Relaxed structures: Co(0001) on ZrO2(101) (tetragonal zirconia structure)

The metal film is strained to fit the substrate, and the learned potential PET-MAD placed it. DFT then relaxed the substrate's upper half and the film's two nearest planes, with the rest of the film rigid.

The substrate's slab alone (24 O and 12 Zr atoms), relaxed in r2SCAN+rVV10:
36
Lattice="0 -7.187 0 6.3211 -3.5935 0 0 0 26.2757" pbc="T T F"
O 5.3 -8.796 5.5
O 5.3 -5.202 5.5
O 1.806 -7.143 5.751
O 1.806 -3.549 5.751
Zr 0.832 -5.314 6.36
Zr 0.832 -1.721 6.36
Zr 4.074 -7.261 6.455
Zr 4.074 -3.667 6.455
O 3.239 -8.99 7.049
O 3.239 -5.397 7.049
O 5.955 -7.078 7.276
O 5.955 -3.484 7.276
O 1.065 -5.293 8.438
O 1.065 -1.7 8.438
O 3.822 -7.187 8.737
O 3.822 -3.594 8.737
Zr 6.129 -7.187 9.327
Zr 2.968 -5.39 9.327
Zr 6.129 -3.594 9.327
Zr 2.968 -1.797 9.327
O 5.235 -8.976 9.934
O 5.238 -5.381 9.942
O 1.703 -7.11 10.211
O 1.706 -3.512 10.21
O 3.119 -8.905 11.385
O 3.115 -5.318 11.379
O 5.867 -7.182 11.598
O 5.865 -3.577 11.607
Zr 5.009 -9.01 12.193
Zr 5.006 -5.421 12.193
Zr 1.928 -7.135 12.295
Zr 1.93 -3.542 12.296
O 0.966 -5.352 12.917
O 0.958 -1.761 12.913
O 3.807 -7.072 13.127
O 3.794 -3.488 13.13

The substrate's slab alone (24 O and 12 Zr atoms), relaxed in r2SCAN+rVV10:
36
Lattice="0 -7.187 0 6.3211 -3.5935 0 0 0 26.2757" pbc="T T F"
O 5.3 -8.796 5.5
O 5.3 -5.202 5.5
O 1.806 -7.143 5.751
O 1.806 -3.549 5.751
Zr 0.832 -5.314 6.36
Zr 0.832 -1.721 6.36
Zr 4.074 -7.261 6.455
Zr 4.074 -3.667 6.455
O 3.239 -8.99 7.049
O 3.239 -5.397 7.049
O 5.955 -7.078 7.276
O 5.955 -3.484 7.276
O 1.065 -5.293 8.438
O 1.065 -1.7 8.438
O 3.822 -7.187 8.737
O 3.822 -3.594 8.737
Zr 6.129 -7.187 9.327
Zr 2.968 -5.39 9.327
Zr 6.129 -3.594 9.327
Zr 2.968 -1.797 9.327
O 5.237 -8.98 9.935
O 5.237 -5.387 9.935
O 1.702 -7.09 10.213
O 1.702 -3.496 10.213
O 3.123 -8.877 11.379
O 3.123 -5.284 11.379
O 5.86 -7.188 11.605
O 5.86 -3.595 11.605
Zr 5.006 -9.043 12.194
Zr 5.006 -5.45 12.194
Zr 1.926 -7.122 12.296
Zr 1.926 -3.528 12.296
O 0.958 -5.35 12.909
O 0.958 -1.756 12.909
O 3.789 -7.02 13.143
O 3.789 -3.426 13.143

The strained film alone (36 Co atoms), relaxed in r2SCAN+rVV10:
36
Lattice="0 -7.187 0 6.3211 -3.5935 0 0 0 26.2757" pbc="T T F"
Co 4.3 -9.03 15.358
Co 2.193 -7.832 15.358
Co 0.086 -6.634 15.358
Co 4.3 -6.634 15.358
Co 2.193 -5.437 15.358
Co 0.086 -4.239 15.358
Co 4.3 -4.239 15.358
Co 2.193 -3.041 15.358
Co 0.086 -1.843 15.358
Co 5.692 -9.03 17.308
Co 3.586 -7.832 17.308
Co 1.478 -6.634 17.308
Co 5.692 -6.634 17.308
Co 3.586 -5.436 17.308
Co 1.478 -4.238 17.308
Co 5.693 -4.238 17.308
Co 3.586 -3.041 17.308
Co 1.478 -1.843 17.308
Co 4.297 -9.035 19.38
Co 2.19 -7.837 19.38
Co 0.083 -6.639 19.38
Co 4.297 -6.639 19.38
Co 2.19 -5.441 19.38
Co 0.083 -4.244 19.38
Co 4.297 -4.244 19.38
Co 2.19 -3.046 19.38
Co 0.083 -1.848 19.38
Co 5.702 -9.035 21.383
Co 3.595 -7.837 21.383
Co 1.488 -6.639 21.383
Co 5.702 -6.639 21.383
Co 3.595 -5.441 21.383
Co 1.488 -4.244 21.383
Co 5.702 -4.244 21.383
Co 3.595 -3.046 21.383
Co 1.488 -1.848 21.383
